Relaxed structures from a DFT study of CH3C(O)CHC(CH2)O adsorbed on Ru(10-15)

They can include metastable forms and reference structures, such as a clean host or a free molecule. Learned potentials proposed many of the starting structures, and made any amorphous part.

A slab (C5H6O2Ru80), relaxed in rev-vdW-DF2 with the first 40 atoms held:
93
Lattice="12.5651 0 0 -1.1695 10.7792 0 0 0 25" pbc="T T F"
Ru 6.883 0.747 6
Ru 6.591 3.442 6
Ru 6.299 6.136 6
Ru 6.006 8.831 6
Ru 0.308 0.034 6.134
Ru 0.016 2.728 6.134
Ru -0.276 5.423 6.134
Ru -0.569 8.118 6.134
Ru 4.544 1.856 6.803
Ru 4.252 4.551 6.803
Ru 3.96 7.246 6.803
Ru 3.667 9.941 6.803
Ru 10.535 1.143 6.937
Ru 10.242 3.838 6.937
Ru 9.95 6.533 6.937
Ru 9.657 9.227 6.937
Ru 2.498 0.271 7.607
Ru 2.205 2.966 7.607
Ru 1.913 5.661 7.607
Ru 1.621 8.355 7.607
Ru 8.196 2.252 7.741
Ru 7.903 4.947 7.741
Ru 7.611 7.642 7.741
Ru 7.318 10.337 7.741
Ru 0.159 1.381 8.411
Ru -0.134 4.075 8.411
Ru -0.426 6.77 8.411
Ru -0.718 9.465 8.411
Ru 6.149 0.667 8.544
Ru 5.857 3.362 8.544
Ru 5.564 6.057 8.544
Ru 5.272 8.752 8.544
Ru 10.385 2.49 9.214
Ru 10.092 5.185 9.214
Ru 9.8 7.88 9.214
Ru 9.508 10.574 9.214
Ru 3.81 1.777 9.348
Ru 3.518 4.471 9.348
Ru 3.225 7.166 9.348
Ru 2.933 9.861 9.348
Ru 8.344 0.909 10.014
Ru 8.051 3.603 10.012
Ru 7.766 6.294 10.014
Ru 7.47 8.993 10.007
Ru 1.77 0.194 10.12
Ru 1.472 2.885 10.127
Ru 1.183 5.58 10.122
Ru 0.891 8.272 10.115
Ru 5.994 2.014 10.799
Ru 5.697 4.72 10.797
Ru 5.419 7.407 10.79
Ru 5.126 10.103 10.792
Ru 11.961 1.285 10.926
Ru 11.674 3.99 10.922
Ru 11.377 6.7 10.921
Ru 11.084 9.384 10.937
Ru 3.645 3.124 11.59
Ru 3.04 8.511 11.646
Ru 3.925 0.433 11.651
Ru 9.619 2.408 11.749
Ru 9.335 5.111 11.748
Ru 3.343 5.807 11.65
Ru 9.046 7.804 11.739
Ru 8.747 10.491 11.744
Ru 1.577 1.49 12.315
Ru 0.994 6.953 12.306
Ru 0.703 9.61 12.314
Ru 1.3 4.222 12.371
Ru 7.524 0.83 12.48
Ru 7.254 3.522 12.473
Ru 6.951 6.21 12.474
Ru 6.668 8.906 12.469
Ru 11.794 2.634 13.097
Ru 11.545 5.388 13.109
Ru 11.309 8.064 13.08
Ru 11 10.697 13.08
Ru 4.726 7.348 13.222
Ru 4.438 10.014 13.227
Ru 5.313 1.964 13.265
Ru 5.021 4.645 13.277
H 1.915 1.235 14.61
C 1.775 4.262 14.609
O 4.001 3.44 14.726
H 2.199 5.272 14.671
C 2.73 3.227 14.882
C 0.342 4.149 14.921
O -0.218 2.949 15.012
C -0.454 5.321 15.193
C 2.37 1.875 15.408
H 0.084 6.213 15.527
H 3.279 1.363 15.749
H 11.176 5.115 15.728
H 1.61 1.932 16.197

A slab (C5H6O2Ru80), relaxed in rev-vdW-DF2 with the first 40 atoms held:
93
Lattice="12.5651 0 0 -1.1695 10.7792 0 0 0 25" pbc="T T F"
Ru 6.883 0.747 6
Ru 6.591 3.442 6
Ru 6.299 6.136 6
Ru 6.006 8.831 6
Ru 0.308 0.034 6.134
Ru 0.016 2.728 6.134
Ru -0.276 5.423 6.134
Ru -0.569 8.118 6.134
Ru 4.544 1.856 6.803
Ru 4.252 4.551 6.803
Ru 3.96 7.246 6.803
Ru 3.667 9.941 6.803
Ru 10.535 1.143 6.937
Ru 10.242 3.838 6.937
Ru 9.95 6.533 6.937
Ru 9.657 9.227 6.937
Ru 2.498 0.271 7.607
Ru 2.205 2.966 7.607
Ru 1.913 5.661 7.607
Ru 1.621 8.355 7.607
Ru 8.196 2.252 7.741
Ru 7.903 4.947 7.741
Ru 7.611 7.642 7.741
Ru 7.318 10.337 7.741
Ru 0.159 1.381 8.411
Ru -0.134 4.075 8.411
Ru -0.426 6.77 8.411
Ru -0.718 9.465 8.411
Ru 6.149 0.667 8.544
Ru 5.857 3.362 8.544
Ru 5.564 6.057 8.544
Ru 5.272 8.752 8.544
Ru 10.385 2.49 9.214
Ru 10.092 5.185 9.214
Ru 9.8 7.88 9.214
Ru 9.508 10.574 9.214
Ru 3.81 1.777 9.348
Ru 3.518 4.471 9.348
Ru 3.225 7.166 9.348
Ru 2.933 9.861 9.348
Ru 8.35 0.905 10.014
Ru 8.055 3.603 10.007
Ru 7.76 6.299 10.014
Ru 7.467 8.993 10.012
Ru 1.767 0.19 10.122
Ru 1.476 2.882 10.115
Ru 1.185 5.583 10.12
Ru 0.888 8.275 10.127
Ru 6.004 2.017 10.79
Ru 5.711 4.713 10.792
Ru 5.41 7.403 10.799
Ru 5.112 10.11 10.797
Ru 11.962 1.311 10.921
Ru 11.668 3.994 10.937
Ru 11.376 6.675 10.926
Ru 11.089 9.38 10.922
Ru 3.625 3.121 11.646
Ru 3.06 8.513 11.59
Ru 3.928 0.417 11.65
Ru 9.631 2.414 11.739
Ru 9.332 5.101 11.744
Ru 3.34 5.822 11.651
Ru 9.034 7.797 11.749
Ru 8.75 10.501 11.748
Ru 1.578 1.564 12.306
Ru 1.288 4.221 12.314
Ru 0.993 6.88 12.315
Ru 0.715 9.612 12.372
Ru 7.535 0.82 12.474
Ru 7.253 3.517 12.469
Ru 6.94 6.219 12.48
Ru 6.669 8.911 12.473
Ru 11.894 2.674 13.08
Ru 11.585 5.308 13.081
Ru 11.209 8.024 13.097
Ru 10.961 10.778 13.109
Ru 5.311 1.958 13.222
Ru 5.022 4.624 13.226
Ru 4.728 7.353 13.265
Ru 4.436 10.034 13.277
H 1.312 6.633 14.623
C 1.189 9.654 14.609
O 3.415 8.834 14.729
H 1.612 10.664 14.671
C 2.144 8.619 14.884
C -0.244 9.539 14.921
O -0.803 8.338 15.012
C -1.041 10.711 15.193
C 1.785 7.269 15.413
H 0.666 0.824 15.527
H 2.695 6.75 15.741
H 10.589 10.504 15.727
H 1.036 7.33 16.214

A slab (C5H6O2Ru80), relaxed in rev-vdW-DF2 with the first 40 atoms held:
93
Lattice="12.5651 0 0 -1.1695 10.7792 0 0 0 25" pbc="T T F"
Ru 6.883 0.747 6
Ru 6.591 3.442 6
Ru 6.299 6.136 6
Ru 6.006 8.831 6
Ru 0.308 0.034 6.134
Ru 0.016 2.728 6.134
Ru -0.276 5.423 6.134
Ru -0.569 8.118 6.134
Ru 4.544 1.856 6.803
Ru 4.252 4.551 6.803
Ru 3.96 7.246 6.803
Ru 3.667 9.941 6.803
Ru 10.535 1.143 6.937
Ru 10.242 3.838 6.937
Ru 9.95 6.533 6.937
Ru 9.657 9.227 6.937
Ru 2.498 0.271 7.607
Ru 2.205 2.966 7.607
Ru 1.913 5.661 7.607
Ru 1.621 8.355 7.607
Ru 8.196 2.252 7.741
Ru 7.903 4.947 7.741
Ru 7.611 7.642 7.741
Ru 7.318 10.337 7.741
Ru 0.159 1.381 8.411
Ru -0.134 4.075 8.411
Ru -0.426 6.77 8.411
Ru -0.718 9.465 8.411
Ru 6.149 0.667 8.544
Ru 5.857 3.362 8.544
Ru 5.564 6.057 8.544
Ru 5.272 8.752 8.544
Ru 10.385 2.49 9.214
Ru 10.092 5.185 9.214
Ru 9.8 7.88 9.214
Ru 9.508 10.574 9.214
Ru 3.81 1.777 9.348
Ru 3.518 4.471 9.348
Ru 3.225 7.166 9.348
Ru 2.933 9.861 9.348
Ru 8.347 0.906 10.011
Ru 8.054 3.603 10.007
Ru 7.755 6.289 10.004
Ru 7.464 8.994 10.015
Ru 1.77 0.19 10.114
Ru 1.476 2.895 10.104
Ru 1.185 5.579 10.124
Ru 0.888 8.275 10.11
Ru 5.999 2.018 10.793
Ru 5.713 4.706 10.796
Ru 5.414 7.411 10.803
Ru 5.127 10.094 10.794
Ru 11.979 1.309 10.942
Ru 11.087 9.364 10.923
Ru 11.682 3.989 10.956
Ru 11.394 6.701 10.95
Ru 3.929 0.421 11.649
Ru 3.632 3.129 11.643
Ru 3.348 5.82 11.642
Ru 3.048 8.504 11.64
Ru 9.634 2.424 11.707
Ru 9.338 5.102 11.727
Ru 9.061 7.786 11.677
Ru 8.759 10.506 11.735
Ru 1.613 1.548 12.31
Ru 1.284 4.234 12.337
Ru 0.982 6.931 12.333
Ru 0.702 9.608 12.331
Ru 7.511 0.846 12.464
Ru 7.264 3.511 12.47
Ru 6.949 6.184 12.467
Ru 6.705 8.872 12.52
Ru 12.297 0.004 13.113
Ru 11.946 2.626 13.146
Ru 11.599 5.367 13.101
Ru 11.274 8.063 13.137
Ru 5.306 1.942 13.227
Ru 5.023 4.633 13.227
Ru 4.702 7.306 13.239
Ru 4.412 10.038 13.229
H 9.387 0.443 14.071
C 9.128 10.612 14.236
C 8.862 9.195 14.492
O 9.839 8.342 14.602
C 7.491 8.757 14.624
C 11.331 0.644 14.91
O 11.156 1.985 14.851
H 7.406 7.741 15.026
H 6.838 9.481 15.127
C 12.09 0.158 16.121
H 11.093 9.855 16.091
H 0.486 0.685 16.195
H 11.498 0.398 17.022

A slab (C5H6O2Ru80), relaxed in rev-vdW-DF2 with the first 40 atoms held:
93
Lattice="12.5651 0 0 -1.1695 10.7792 0 0 0 25" pbc="T T F"
Ru 6.883 0.747 6
Ru 6.591 3.442 6
Ru 6.299 6.136 6
Ru 6.006 8.831 6
Ru 0.308 0.034 6.134
Ru 0.016 2.728 6.134
Ru -0.276 5.423 6.134
Ru -0.569 8.118 6.134
Ru 4.544 1.856 6.803
Ru 4.252 4.551 6.803
Ru 3.96 7.246 6.803
Ru 3.667 9.941 6.803
Ru 10.535 1.143 6.937
Ru 10.242 3.838 6.937
Ru 9.95 6.533 6.937
Ru 9.657 9.227 6.937
Ru 2.498 0.271 7.607
Ru 2.205 2.966 7.607
Ru 1.913 5.661 7.607
Ru 1.621 8.355 7.607
Ru 8.196 2.252 7.741
Ru 7.903 4.947 7.741
Ru 7.611 7.642 7.741
Ru 7.318 10.337 7.741
Ru 0.159 1.381 8.411
Ru -0.134 4.075 8.411
Ru -0.426 6.77 8.411
Ru -0.718 9.465 8.411
Ru 6.149 0.667 8.544
Ru 5.857 3.362 8.544
Ru 5.564 6.057 8.544
Ru 5.272 8.752 8.544
Ru 10.385 2.49 9.214
Ru 10.092 5.185 9.214
Ru 9.8 7.88 9.214
Ru 9.508 10.574 9.214
Ru 3.81 1.777 9.348
Ru 3.518 4.471 9.348
Ru 3.225 7.166 9.348
Ru 2.933 9.861 9.348
Ru 8.34 0.907 10.006
Ru 8.052 3.601 10.001
Ru 7.764 6.295 9.999
Ru 7.464 8.983 10.005
Ru 1.77 0.189 10.122
Ru 1.473 2.884 10.119
Ru 1.188 5.579 10.118
Ru 0.893 8.28 10.123
Ru 5.998 2.009 10.791
Ru 5.708 4.711 10.786
Ru 5.415 7.4 10.792
Ru 5.119 10.101 10.8
Ru 11.683 3.998 10.934
Ru 11.391 6.69 10.929
Ru 11.972 1.289 10.951
Ru 11.097 9.397 10.951
Ru 3.929 0.42 11.65
Ru 3.623 3.112 11.649
Ru 9.637 2.424 11.697
Ru 9.332 5.1 11.745
Ru 3.341 5.816 11.658
Ru 9.05 7.792 11.724
Ru 3.05 8.516 11.657
Ru 8.764 10.485 11.669
Ru 1.564 1.528 12.332
Ru 1.274 4.218 12.333
Ru 0.997 6.93 12.326
Ru 0.676 9.622 12.344
Ru 7.263 3.556 12.446
Ru 7.628 0.835 12.506
Ru 6.98 6.2 12.462
Ru 6.685 8.86 12.454
Ru 11.87 2.673 13.096
Ru 11.585 5.364 13.081
Ru 11.304 8.017 13.084
Ru 10.941 10.75 13.145
Ru 5.027 4.651 13.216
Ru 4.738 7.292 13.222
Ru 5.289 1.979 13.261
Ru 4.431 9.994 13.268
O 10.669 0.468 14.623
C 8.353 0.96 14.635
C 9.455 0.029 14.731
H 8.673 2.004 14.735
H 7.22 8.889 14.715
C 6.946 0.72 14.982
H 9.004 8.8 14.974
O 5.272 10.281 15.101
C 8.099 9.388 15.172
C 6.084 1.857 15.253
H 6.586 2.775 15.573
H 5.197 1.599 15.849
H 7.885 9.393 16.257
